Relaxed crystal structures

LiTiO2 (R-3m), relaxed in r2SCAN:
{"group": "R-3m", "cell": {"a": 2.936, "c": 14.679}, "sites": [["Li", "3a", 0, 0, 0], ["Ti", "3b", 0, 0, 0.5], ["O", "6c", 0, 0, 0.2451]]}

Ti2ON (R-3m), relaxed in r2SCAN:
{"group": "R-3m", "cell": {"a": 3.008, "c": 14.834}, "sites": [["N", "3a", 0, 0, 0], ["O", "3b", 0, 0, 0.5], ["Ti", "6c", 0, 0, 0.2594]]}

FeTiN2 (R-3m), relaxed in r2SCAN:
{"group": "R-3m", "cell": {"a": 3.001, "c": 14.622}, "sites": [["Fe", "3a", 0, 0, 0], ["Ti", "3b", 0, 0, 0.5], ["N", "6c", 0, 0, 0.2452]]}

CoTiN2 (C2/m), relaxed in r2SCAN:
{"group": "C2/m", "cell": {"a": 5.366, "b": 2.926, "c": 5.069, "beta": 115.79}, "sites": [["Co", "2a", 0, 0, 0], ["Ti", "2d", 0, 0.5, 0.5], ["N", "4i", 0.2646, 0, 0.7472]]}

CrTiN2 (I41/amd), relaxed in r2SCAN:
{"group": "I4_1/amd", "origin": 2, "cell": {"a": 4.201, "c": 8.35}, "sites": [["Ti", "4a", 0, 0.75, 0.125], ["Cr", "4b", 0, 0.25, 0.375], ["N", "8e", 0, 0.25, 0.1279]]}

CrTiN2 (Cmcm), relaxed in r2SCAN:
{"group": "Cmcm", "cell": {"a": 2.926, "b": 5.353, "c": 10.072}, "sites": [["Cr", "4c", 0, 0.2479, 0.25], ["Ti", "4a", 0, 0, 0], ["N", "8f", 0, 0.3332, 0.6129]]}
